Relaxed crystal structures

Sr2Ti6O13 (C2/m), relaxed in r2SCAN+U+rVV10:
{"group": "C2/m", "cell": {"a": 14.725, "b": 3.889, "c": 9.085, "beta": 98.16}, "sites": [["Sr", "4i", 0.4504, 0, 0.2197], ["Ti", "4i", 0.1209, 0, 0.0997], ["Ti", "4i", 0.164, 0, 0.4443], ["Ti", "4i", 0.2451, 0, 0.7746], ["O", "2a", 0, 0, 0], ["O", "4i", 0.0642, 0, 0.3], ["O", "4i", 0.1244, 0, 0.622], ["O", "4i", 0.1667, 0, 0.9168], ["O", "4i", 0.2372, 0, 0.2506], ["O", "4i", 0.301, 0, 0.5687], ["O", "4i", 0.3769, 0, 0.8855]]}

SrTiO3 (I4/mcm), relaxed in r2SCAN+U+rVV10:
{"group": "I4/mcm", "cell": {"a": 5.505, "c": 7.821}, "sites": [["Sr", "4b", 0, 0.5, 0.25], ["Ti", "4c", 0, 0, 0], ["O", "4a", 0, 0, 0.25], ["O", "8h", 0.2295, 0.7295, 0]]}

TiO2 (Pbcn), relaxed in r2SCAN+U+rVV10:
{"group": "Pbcn", "cell": {"a": 4.539, "b": 5.497, "c": 4.903}, "sites": [["Ti", "4c", 0, 0.1731, 0.25], ["O", "8d", 0.2711, 0.3831, 0.4192]]}

SrTiO3 (P63/mmc), relaxed in r2SCAN+U+rVV10:
{"group": "P6_3/mmc", "cell": {"a": 5.564, "c": 13.729}, "sites": [["Sr", "2b", 0, 0, 0.25], ["Sr", "4f", "1/3", "2/3", 0.1036], ["Ti", "2a", 0, 0, 0], ["Ti", "4f", "1/3", "2/3", 0.8468], ["O", "6h", 0.5108, 0.0216, 0.25], ["O", "12k", 0.8356, 0.6712, 0.0821]]}
